Relaxed point defects in SnInAgS2Se2 (Imma)

Each is one defect in a periodic cell, named by the atoms that it adds and removes. Nearby atoms may have rearranged, and its site needn't be the most stable one. Unless it was free, the lattice is the bulk crystal's, which may come from another functional.

One Ag vacancy (Ag9In10S20Se20Sn10), relaxed in r2SCAN:
69
Lattice="0 0 11.1032 -11.6666 3.9338 -5.5516 -3.8889 -11.8014 5.5516" pbc="T T T"
S -11.67 0.188 -2.974
S -11.665 3.811 -2.946
In -9.777 2.023 -2.779
In -5.846 1.966 -2.771
Ag -11.669 -1.97 -1.777
Se -13.66 -5.902 -0.023
Se -9.662 -1.975 -0.002
Se -5.893 -1.959 -0.002
Sn -7.789 0.008 -0.009
Se -9.68 1.968 0.011
Se -5.916 1.98 0.004
Ag -11.675 -5.904 1.756
Ag -11.669 1.958 1.814
S -7.784 -8.061 2.581
S -7.771 -3.737 2.574
S -7.784 -0.197 2.574
In -9.732 -1.972 2.785
In -5.823 -1.962 2.785
In -1.894 -1.903 2.779
S -11.671 -8.056 2.974
S -11.663 -3.754 2.975
S -3.862 -3.713 2.979
S -11.693 -0.221 2.979
S -3.892 -0.179 2.975
Ag -7.775 -5.897 3.768
Ag -7.781 1.963 3.768
Se -5.784 -9.833 5.528
Se -13.598 -5.902 5.509
Se -9.78 -5.905 5.55
Se -5.769 -5.895 5.542
Se -2.002 -5.902 5.55
Se -9.787 1.961 5.542
Sn -3.888 -11.79 5.608
Sn -3.889 -7.879 5.608
Sn -11.71 -7.832 5.555
Sn -11.704 -3.973 5.556
Sn -3.883 -3.926 5.553
Se -13.561 -1.975 5.565
Se -9.795 -1.988 5.561
Se -1.995 -1.959 5.565
Se -5.761 -1.946 5.561
Sn -11.672 -0.008 5.553
Sn -3.852 0.04 5.556
Ag -7.769 -9.831 7.308
Ag -7.778 -1.967 7.339
S -11.66 -7.675 8.133
S -11.66 -4.131 8.133
S -3.885 -4.122 8.13
S -3.896 0.197 8.133
S -3.89 -7.745 8.157
In -5.779 -5.956 8.324
In -1.995 -5.965 8.331
In -13.624 -5.903 8.27
In -9.709 -5.9 8.332
S -7.773 -7.679 8.526
S -7.746 -4.142 8.522
S -7.809 0.208 8.522
Ag -3.886 -1.964 9.326
Se -9.664 -9.83 11.102
Se -5.846 -9.834 11.061
Sn -7.734 -7.903 11.107
Se -9.64 -5.914 11.107
Se -5.876 -5.901 11.114
Sn -7.767 -3.942 11.094
Se -1.886 -1.966 11.101
Ag -3.887 -5.891 12.917
In -5.82 -9.832 13.821
S -3.891 -11.614 14.102
S -3.887 -8.056 14.102
